Relaxed structures: Re(0001) on N-ended TaN(10−12) (tungsten carbide structure)

The metal film is strained to fit the substrate, and the learned potential PET-MAD placed it. DFT then relaxed the substrate's upper half and the film's two nearest planes, with the rest of the film rigid.

The substrate's slab alone (35 N and 35 Ta atoms), relaxed in r2SCAN+rVV10:
70
Lattice="5.2145 2.6183 0 -6.5735 13.0915 0 0 0 27.318" pbc="T T F"
Ta -1.208 2.67 5.5
Ta -2.522 5.289 5.5
Ta -3.837 7.907 5.5
Ta -5.152 10.525 5.5
Ta -6.466 13.143 5.5
N 0.755 2.019 6.297
N -0.56 4.637 6.297
N -1.874 7.255 6.297
N -3.189 9.873 6.297
N -4.504 12.492 6.297
Ta 2.724 3.007 6.587
Ta 1.409 5.625 6.587
Ta 0.094 8.243 6.587
Ta -1.221 10.862 6.587
Ta -2.535 13.48 6.587
N 4.684 2.351 7.479
N 3.369 4.969 7.479
N 2.054 7.588 7.479
N 0.739 10.206 7.479
N -0.575 12.824 7.479
Ta 1.413 0.71 7.897
Ta 0.098 3.328 7.897
Ta -1.216 5.946 7.897
Ta -2.531 8.565 7.897
Ta -3.846 11.183 7.897
N 2.048 2.667 8.696
N 0.733 5.286 8.696
N -0.582 7.904 8.696
N -1.897 10.522 8.696
N -3.211 13.14 8.696
Ta 3.988 3.642 9.161
Ta 2.674 6.26 9.161
Ta 1.359 8.879 9.161
Ta 0.044 11.497 9.161
Ta -1.27 14.115 9.161
N 0.715 0.359 10.014
N -0.6 2.977 10.014
N -1.915 5.596 10.014
N -3.229 8.214 10.014
N -4.544 10.832 10.014
Ta 2.659 1.335 10.377
Ta 1.344 3.953 10.377
Ta 0.029 6.572 10.377
Ta -1.286 9.19 10.377
Ta -2.6 11.808 10.377
N 3.283 3.288 11.141
N 1.968 5.906 11.141
N 0.654 8.525 11.141
N -0.661 11.143 11.141
N -1.976 13.761 11.141
Ta 0.067 1.673 11.768
Ta -1.248 4.292 11.768
Ta -2.562 6.91 11.768
Ta -3.877 9.528 11.768
Ta -5.192 12.146 11.768
N 1.993 1.001 12.374
N 0.678 3.619 12.374
N -0.637 6.238 12.374
N -1.952 8.856 12.374
N -3.266 11.474 12.374
Ta 3.862 1.94 12.882
Ta 2.547 4.559 12.882
Ta 1.233 7.177 12.882
Ta -0.082 9.795 12.882
Ta -1.397 12.413 12.882
N 4.077 3.687 13.641
N 2.762 6.306 13.641
N 1.447 8.924 13.641
N 0.133 11.542 13.641
N -1.182 14.16 13.641

The strained film alone (48 Re atoms), relaxed in r2SCAN+rVV10:
48
Lattice="5.2145 2.6183 0 -6.5735 13.0915 0 0 0 27.318" pbc="T T F"
Re 0.381 1.024 16.13
Re 2.988 2.333 16.13
Re 0.589 3.86 16.13
Re 3.196 5.169 16.13
Re -1.81 5.387 16.13
Re 0.797 6.697 16.13
Re -1.602 8.224 16.13
Re 1.005 9.533 16.13
Re -4.001 9.751 16.13
Re -1.394 11.06 16.13
Re -3.793 12.588 16.13
Re -1.186 13.897 16.13
Re -0.355 2.489 18.161
Re 2.252 3.798 18.161
Re -0.147 5.326 18.161
Re 2.46 6.635 18.161
Re -2.546 6.853 18.161
Re 0.061 8.162 18.161
Re -2.338 9.69 18.161
Re 0.269 10.999 18.161
Re -4.737 11.217 18.161
Re -2.13 12.526 18.161
Re -4.529 14.053 18.161
Re -1.922 15.362 18.161
Re 0.402 0.981 20.381
Re 3.009 2.29 20.381
Re 0.61 3.818 20.381
Re 3.217 5.127 20.381
Re -1.79 5.345 20.381
Re 0.818 6.654 20.381
Re -1.582 8.182 20.381
Re 1.026 9.491 20.381
Re -3.981 9.709 20.381
Re -1.374 11.018 20.381
Re -3.773 12.545 20.381
Re -1.166 13.854 20.381
Re -0.329 2.436 22.606
Re 2.278 3.745 22.606
Re -0.121 5.272 22.606
Re 2.486 6.582 22.606
Re -2.52 6.8 22.606
Re 0.087 8.109 22.606
Re -2.312 9.636 22.606
Re 0.295 10.945 22.606
Re -4.711 11.164 22.606
Re -2.104 12.473 22.606
Re -4.503 14 22.606
Re -1.896 15.309 22.606
